Relaxed structures: In0.625Ga0.375P/AlP0.375Sb0.625 on InP(001)

Each layer is strained to the substrate's lattice, and an alloy is one quasirandom cell.

A superlattice of the two layers (Al24Ga7In17P35Sb13), relaxed in r2SCAN:
96
Lattice="8.3226 0 0 0 8.3226 0 0 0 34.3086" pbc="T T T"
In 4.112 0.01 0.517
Ga 4.113 4.141 0.494
In 0.049 0.103 0.615
In 0.048 4.066 0.599
P 6.104 4.143 1.85
P 6.217 0.021 1.978
P 2.222 4.14 1.964
P 2.108 0.021 2.095
In 6.171 2.122 3.424
In 6.199 6.204 3.383
In 2.151 2.121 3.526
In 2.125 6.202 3.481
P 8.288 2.195 4.866
P 8.289 6.13 4.859
P 4.201 2.082 5.034
P 4.2 6.244 4.984
In 8.275 -0.001 6.231
Ga 8.277 4.164 6.215
Ga 4.198 4.172 6.255
Ga 4.205 8.315 6.276
P 2.072 4.166 7.418
P 2.185 8.321 7.529
P 6.24 4.166 7.58
P 6.134 8.32 7.691
In 2.118 2.122 8.932
Ga 6.206 2.122 8.923
In 2.117 6.203 8.937
Ga 6.206 6.204 8.925
P 8.208 2.083 10.224
P 8.207 6.242 10.219
P 4.28 2.197 10.348
P 4.28 6.128 10.349
In 4.236 0.001 11.712
Ga 4.235 4.162 11.73
In 8.26 4.167 11.694
In 8.252 8.318 11.693
P 2.178 4.167 12.983
P 2.076 8.316 13.063
P 6.155 4.167 13.181
P 6.252 8.317 13.269
In 2.084 2.102 14.487
In 2.109 6.22 14.512
In 6.244 2.103 14.699
In 6.23 6.219 14.724
P 0.092 2.097 16.099
P 4.075 2.084 16.075
P 0.096 6.225 16.102
P 4.08 6.237 16.136
Al 3.997 0.031 17.332
Al 3.997 4.128 17.343
Al 0.183 8.32 17.343
Al 0.182 4.163 17.369
Sb 6.238 0.022 18.73
Sb 6.234 4.139 18.742
P 2.102 0.019 18.788
P 2.106 4.141 18.802
Al 2.096 2.079 20.14
Al 2.186 6.242 20.055
Al 6.242 2.078 20.348
Al 6.091 6.244 20.268
P 0.046 2.079 21.526
P 4.121 2.078 21.525
P 4.089 6.242 21.541
Sb 0.031 6.243 21.625
Al 4.134 0.009 22.817
Al 4.134 4.151 22.82
Al 0.015 0.199 22.993
Al 0.014 3.961 22.993
Sb 2.134 0.065 24.508
Sb 6.182 0.061 24.514
Sb 2.132 4.095 24.514
Sb 6.183 4.099 24.518
Al 2.081 6.245 25.993
Al 6.25 6.244 26.063
Al 2.244 2.076 26.18
Al 6.05 2.076 26.236
Sb 0.03 2.068 27.636
P 4.103 2.076 27.646
Sb 4.123 6.244 27.627
Sb 0.052 6.254 27.649
Al 4.019 0.16 29.078
Al 4.021 3.999 29.065
Al 0.183 4.152 29.232
Al 0.176 0.009 29.278
P 2.177 0.049 30.613
Sb 6.182 0.054 30.603
P 2.162 4.11 30.577
Sb 6.207 4.106 30.554
Al 2.275 6.222 31.825
Al 2.124 2.1 31.987
Al 6.01 6.218 32.069
Al 6.237 2.104 32.237
Sb 0.044 6.25 33.242
P 0.074 2.081 33.32
P 4.115 2.174 33.405
P 4.072 6.144 33.415
